Relaxed structures from a DFT study of SiH2(NMe2)2 adsorbed on bare Mo(110)

They can include metastable forms and reference structures, such as a clean host or a free molecule. Learned potentials proposed many of the starting structures, and made any amorphous part.

A slab (C4H14Mo64N2Si), relaxed in r2SCAN+rVV10 with the first 32 atoms held:
85
Lattice="10.8912 0 0 -3.6304 10.2683 0 0 0 28" pbc="T T F"
Mo 0.908 1.284 5
Mo 3.63 1.284 5
Mo 6.353 1.284 5
Mo 9.076 1.284 5
Mo 0 3.851 5
Mo 2.723 3.851 5
Mo 5.446 3.851 5
Mo 8.168 3.851 5
Mo -0.908 6.418 5
Mo 1.815 6.418 5
Mo 4.538 6.418 5
Mo 7.261 6.418 5
Mo -1.815 8.985 5
Mo 0.908 8.985 5
Mo 3.63 8.985 5
Mo 6.353 8.985 5
Mo 0 0 7.223
Mo 2.723 0 7.223
Mo 5.446 0 7.223
Mo 8.168 0 7.223
Mo -0.908 2.567 7.223
Mo 1.815 2.567 7.223
Mo 4.538 2.567 7.223
Mo 7.261 2.567 7.223
Mo -1.815 5.134 7.223
Mo 0.908 5.134 7.223
Mo 3.63 5.134 7.223
Mo 6.353 5.134 7.223
Mo -2.723 7.701 7.223
Mo 0 7.701 7.223
Mo 2.723 7.701 7.223
Mo 5.446 7.701 7.223
Mo 3.633 1.281 9.445
Mo -0.019 3.834 9.43
Mo 1.827 6.409 9.432
Mo 7.264 6.416 9.445
Mo 3.64 9.008 9.43
Mo 0.914 1.281 9.463
Mo 6.35 1.285 9.452
Mo 9.075 1.284 9.466
Mo 2.719 3.855 9.466
Mo 5.432 3.86 9.456
Mo 8.166 3.853 9.452
Mo -0.903 6.418 9.46
Mo 4.533 6.42 9.466
Mo -1.812 8.983 9.453
Mo 0.909 8.98 9.46
Mo 6.358 8.98 9.463
Mo 0 0 11.594
Mo 5.429 0.019 11.591
Mo 8.166 0.006 11.578
Mo 1.822 2.543 11.573
Mo 4.547 2.549 11.59
Mo 7.262 2.566 11.593
Mo 9.977 2.567 11.578
Mo 0.887 5.136 11.609
Mo 6.373 5.132 11.589
Mo 9.053 5.143 11.592
Mo -2.714 7.7 11.599
Mo -0.038 7.729 11.616
Mo 2.715 7.72 11.61
Mo 5.47 7.702 11.573
Mo -0.904 10.261 11.599
Mo 3.709 5.078 11.716
H 0.985 4.958 13.417
H 2.92 7.688 13.418
Si 1.946 6.327 13.584
N 3.403 5.293 14.016
H 2.287 3.506 14.282
H 4.722 6.935 14.283
H 4.003 3.388 14.707
C 3.123 4.038 14.737
H 5.4 5.354 14.707
C 4.495 5.97 14.738
N 1.064 6.949 14.93
H -0.281 5.335 15.032
H 2.139 8.755 15.035
H -0.955 6.895 15.52
H 0.442 8.872 15.519
C -0.056 6.266 15.552
C 1.334 8.233 15.553
H 2.877 4.251 15.787
H 4.214 6.131 15.787
H 0.157 6.036 16.604
H 1.621 8.108 16.605

A slab (C4H14Mo64N2Si), relaxed in r2SCAN+rVV10 with the first 32 atoms held:
85
Lattice="10.8912 0 0 -3.6304 10.2683 0 0 0 28" pbc="T T F"
Mo 0.908 1.284 5
Mo 3.63 1.284 5
Mo 6.353 1.284 5
Mo 9.076 1.284 5
Mo 0 3.851 5
Mo 2.723 3.851 5
Mo 5.446 3.851 5
Mo 8.168 3.851 5
Mo -0.908 6.418 5
Mo 1.815 6.418 5
Mo 4.538 6.418 5
Mo 7.261 6.418 5
Mo -1.815 8.985 5
Mo 0.908 8.985 5
Mo 3.63 8.985 5
Mo 6.353 8.985 5
Mo 0 0 7.223
Mo 2.723 0 7.223
Mo 5.446 0 7.223
Mo 8.168 0 7.223
Mo -0.908 2.567 7.223
Mo 1.815 2.567 7.223
Mo 4.538 2.567 7.223
Mo 7.261 2.567 7.223
Mo -1.815 5.134 7.223
Mo 0.908 5.134 7.223
Mo 3.63 5.134 7.223
Mo 6.353 5.134 7.223
Mo -2.723 7.701 7.223
Mo 0 7.701 7.223
Mo 2.723 7.701 7.223
Mo 5.446 7.701 7.223
Mo 3.627 1.269 9.442
Mo 9.078 1.28 9.449
Mo 4.559 6.427 9.435
Mo 7.28 6.431 9.43
Mo 3.627 8.985 9.448
Mo 0.908 1.284 9.464
Mo 6.341 1.293 9.464
Mo 2.726 3.834 9.458
Mo -0.003 3.854 9.451
Mo 5.426 3.854 9.453
Mo 8.165 3.852 9.457
Mo -0.905 6.412 9.457
Mo 1.816 6.414 9.451
Mo -1.816 8.985 9.466
Mo 0.908 8.986 9.454
Mo 6.351 8.988 9.461
Mo 7.294 2.536 11.576
Mo 1.812 2.558 11.571
Mo 9.983 2.56 11.591
Mo -1.791 5.123 11.598
Mo 0.872 5.144 11.604
Mo 6.359 5.118 11.63
Mo 3.559 5.168 11.63
Mo -0.003 7.699 11.593
Mo 2.711 7.718 11.586
Mo 5.44 7.713 11.584
Mo 8.162 7.697 11.581
Mo -0.912 10.253 11.587
Mo 1.813 10.257 11.585
Mo 4.54 10.262 11.592
Mo 7.257 10.261 11.598
Mo 4.553 2.538 11.691
H 6.643 4.564 13.367
H 3.299 5.01 13.435
Si 4.957 4.686 13.676
N 4.707 2.892 13.974
H 6.786 2.469 14.177
H 2.61 3.042 14.28
H 5.702 1.147 14.638
H 3.321 1.467 14.685
C 5.833 2.233 14.662
C 3.48 2.548 14.721
H 7.119 6.021 14.951
N 5.09 5.513 15.184
H 6.056 7.402 15.253
C 6.238 6.346 15.504
H 5.891 2.572 15.704
H 3.041 5.322 15.65
H 3.642 6.985 15.67
H 3.569 2.861 15.77
C 3.902 5.941 15.904
H 6.459 6.287 16.576
H 4.066 5.87 16.986

A slab (C4H14Mo64N2Si), relaxed in r2SCAN+rVV10 with the first 32 atoms held:
85
Lattice="10.8912 0 0 -3.6304 10.2683 0 0 0 28" pbc="T T F"
Mo 0.908 1.284 5
Mo 3.63 1.284 5
Mo 6.353 1.284 5
Mo 9.076 1.284 5
Mo 0 3.851 5
Mo 2.723 3.851 5
Mo 5.446 3.851 5
Mo 8.168 3.851 5
Mo -0.908 6.418 5
Mo 1.815 6.418 5
Mo 4.538 6.418 5
Mo 7.261 6.418 5
Mo -1.815 8.985 5
Mo 0.908 8.985 5
Mo 3.63 8.985 5
Mo 6.353 8.985 5
Mo 0 0 7.223
Mo 2.723 0 7.223
Mo 5.446 0 7.223
Mo 8.168 0 7.223
Mo -0.908 2.567 7.223
Mo 1.815 2.567 7.223
Mo 4.538 2.567 7.223
Mo 7.261 2.567 7.223
Mo -1.815 5.134 7.223
Mo 0.908 5.134 7.223
Mo 3.63 5.134 7.223
Mo 6.353 5.134 7.223
Mo -2.723 7.701 7.223
Mo 0 7.701 7.223
Mo 2.723 7.701 7.223
Mo 5.446 7.701 7.223
Mo 9.075 1.283 9.448
Mo 2.717 3.84 9.448
Mo 5.421 3.848 9.445
Mo 4.563 6.42 9.445
Mo 7.268 6.428 9.448
Mo 0.909 8.985 9.448
Mo 0.904 1.282 9.462
Mo 3.632 1.278 9.458
Mo 6.35 1.29 9.454
Mo -0.006 3.857 9.454
Mo 8.162 3.856 9.457
Mo -0.902 6.411 9.454
Mo 1.822 6.412 9.457
Mo -1.811 8.986 9.462
Mo 3.634 8.978 9.454
Mo 6.352 8.991 9.458
Mo 0.009 0.017 11.581
Mo 8.158 0.025 11.583
Mo 4.533 2.522 11.639
Mo 1.793 2.568 11.564
Mo 7.287 2.551 11.574
Mo 9.981 2.566 11.593
Mo -1.791 5.129 11.608
Mo 0.884 5.139 11.608
Mo -2.701 7.7 11.564
Mo 0.003 7.702 11.593
Mo 2.698 7.717 11.575
Mo 5.451 7.745 11.638
Mo 1.826 10.242 11.582
Mo -0.917 10.251 11.581
Mo 3.601 5.142 11.651
Mo 6.383 5.126 11.65
H 6.718 5.073 13.444
H 3.27 5.191 13.445
H 5.137 2.01 13.655
H 4.869 8.252 13.664
Si 4.993 5.132 13.783
H 3.443 2.689 13.879
H 6.557 7.571 13.907
C 4.416 2.544 14.376
C 5.58 7.716 14.392
N 4.933 3.77 14.878
N 5.054 6.489 14.884
H 4.265 1.793 15.158
H 5.719 8.464 15.179
H 6.879 3.066 15.363
H 3.108 7.199 15.363
C 6.026 3.588 15.822
C 3.957 6.67 15.824
H 6.37 4.559 16.178
H 3.607 5.698 16.171
H 5.688 2.999 16.681
H 4.292 7.251 16.689

A slab (C4H14Mo64N2Si), relaxed in rev-vdW-DF2 with the first 32 atoms held:
85
Lattice="10.9054 0 0 -3.6351 10.2817 0 0 0 28.0364" pbc="T T F"
Mo 0.909 1.286 5.007
Mo 3.635 1.286 5.007
Mo 6.361 1.286 5.007
Mo 9.088 1.286 5.007
Mo 0 3.856 5.007
Mo 2.727 3.856 5.007
Mo 5.453 3.856 5.007
Mo 8.179 3.856 5.007
Mo -0.909 6.426 5.007
Mo 1.817 6.426 5.007
Mo 4.544 6.426 5.007
Mo 7.27 6.426 5.007
Mo -1.817 8.997 5.007
Mo 0.909 8.997 5.007
Mo 3.635 8.997 5.007
Mo 6.361 8.997 5.007
Mo 0 0 7.232
Mo 2.727 0 7.232
Mo 5.453 0 7.232
Mo 8.179 0 7.232
Mo -0.909 2.57 7.232
Mo 1.817 2.57 7.232
Mo 4.544 2.57 7.232
Mo 7.27 2.57 7.232
Mo -1.817 5.141 7.232
Mo 0.909 5.141 7.232
Mo 3.635 5.141 7.232
Mo 6.361 5.141 7.232
Mo -2.727 7.711 7.232
Mo 0 7.711 7.232
Mo 2.727 7.711 7.232
Mo 5.453 7.711 7.232
Mo -0.018 3.839 9.439
Mo 1.83 6.417 9.443
Mo 3.644 9.019 9.439
Mo 0.914 1.283 9.472
Mo 3.637 1.282 9.456
Mo 6.359 1.286 9.463
Mo 9.087 1.285 9.476
Mo 2.723 3.862 9.478
Mo 5.438 3.866 9.467
Mo 8.177 3.857 9.463
Mo -0.903 6.426 9.471
Mo 4.537 6.427 9.478
Mo 7.274 6.425 9.456
Mo -1.815 8.994 9.463
Mo 0.911 8.991 9.471
Mo 6.365 8.992 9.472
Mo 0 0 11.607
Mo 5.44 0.019 11.603
Mo 8.178 0.005 11.593
Mo 1.822 2.545 11.586
Mo 4.551 2.554 11.604
Mo 7.272 2.569 11.605
Mo 9.991 2.569 11.593
Mo 0.888 5.14 11.621
Mo 6.379 5.139 11.604
Mo 9.065 5.146 11.603
Mo -2.72 7.709 11.613
Mo -0.042 7.741 11.627
Mo 2.72 7.731 11.621
Mo 5.478 7.715 11.586
Mo -0.905 10.276 11.613
Mo 3.718 5.082 11.737
H 0.962 4.969 13.443
H 2.907 7.717 13.443
Si 1.93 6.346 13.602
N 3.398 5.307 14.044
H 2.274 3.513 14.304
H 4.716 6.964 14.306
H 3.999 3.392 14.742
H 5.404 5.376 14.744
C 3.113 4.049 14.768
C 4.489 5.993 14.769
N 1.028 6.984 14.944
H -0.315 5.356 15.046
H 2.113 8.796 15.041
C -0.071 6.28 15.587
H -0.978 6.912 15.604
C 1.324 8.258 15.584
H 0.425 8.9 15.601
H 2.86 4.264 15.824
H 4.202 6.159 15.825
H 0.179 6.018 16.633
H 1.656 8.112 16.631

A slab (C4H14Mo64N2Si), relaxed in vdW-DF2 with the first 32 atoms held:
85
Lattice="11.1831 0 0 -3.7277 10.5435 0 0 0 28.7504" pbc="T T F"
Mo 0.932 1.318 5.134
Mo 3.727 1.318 5.134
Mo 6.523 1.318 5.134
Mo 9.319 1.318 5.134
Mo 0 3.954 5.134
Mo 2.796 3.954 5.134
Mo 5.592 3.954 5.134
Mo 8.387 3.954 5.134
Mo -0.932 6.59 5.134
Mo 1.864 6.59 5.134
Mo 4.66 6.59 5.134
Mo 7.456 6.59 5.134
Mo -1.864 9.226 5.134
Mo 0.932 9.226 5.134
Mo 3.727 9.226 5.134
Mo 6.523 9.226 5.134
Mo 0 0 7.417
Mo 2.796 0 7.417
Mo 5.592 0 7.417
Mo 8.387 0 7.417
Mo -0.932 2.636 7.417
Mo 1.864 2.636 7.417
Mo 4.66 2.636 7.417
Mo 7.456 2.636 7.417
Mo -1.864 5.272 7.417
Mo 0.932 5.272 7.417
Mo 3.727 5.272 7.417
Mo 6.523 5.272 7.417
Mo -2.796 7.907 7.417
Mo 0 7.907 7.417
Mo 2.796 7.907 7.417
Mo 5.592 7.907 7.417
Mo 0.937 1.317 9.715
Mo 3.73 1.314 9.698
Mo 6.522 1.318 9.706
Mo 9.319 1.318 9.719
Mo -0.017 3.941 9.684
Mo 2.79 3.964 9.729
Mo 5.575 3.965 9.71
Mo 8.387 3.955 9.706
Mo -0.924 6.587 9.714
Mo 1.879 6.579 9.703
Mo 4.648 6.592 9.73
Mo 7.46 6.588 9.698
Mo -1.864 9.226 9.703
Mo 0.937 9.219 9.714
Mo 3.734 9.246 9.684
Mo 6.526 9.221 9.715
Mo 0 0 11.902
Mo 5.583 0.012 11.897
Mo 8.388 0.006 11.89
Mo 1.86 2.612 11.875
Mo 4.668 2.619 11.899
Mo 7.457 2.635 11.9
Mo 10.246 2.633 11.89
Mo 0.909 5.282 11.944
Mo 6.543 5.269 11.899
Mo 9.305 5.275 11.897
Mo -2.791 7.905 11.908
Mo -0.057 7.947 11.905
Mo 2.778 7.926 11.944
Mo 5.612 7.919 11.875
Mo -0.928 10.539 11.908
Mo 3.836 5.196 12.048
H 1.014 5.167 13.805
H 2.919 7.865 13.806
Si 1.981 6.506 14.002
N 3.453 5.466 14.457
H 2.344 3.653 14.734
H 4.792 7.117 14.733
H 4.043 3.564 15.223
C 3.155 4.202 15.208
H 5.444 5.546 15.222
C 4.546 6.17 15.208
N 1.084 7.139 15.363
H -0.263 5.503 15.491
H 2.183 8.949 15.501
C -0.051 6.444 15.997
H -0.957 7.065 15.954
C 1.363 8.437 16.003
H 0.479 9.087 15.962
H 2.87 4.434 16.243
H 4.232 6.361 16.243
H 0.162 6.231 17.053
H 1.634 8.301 17.059
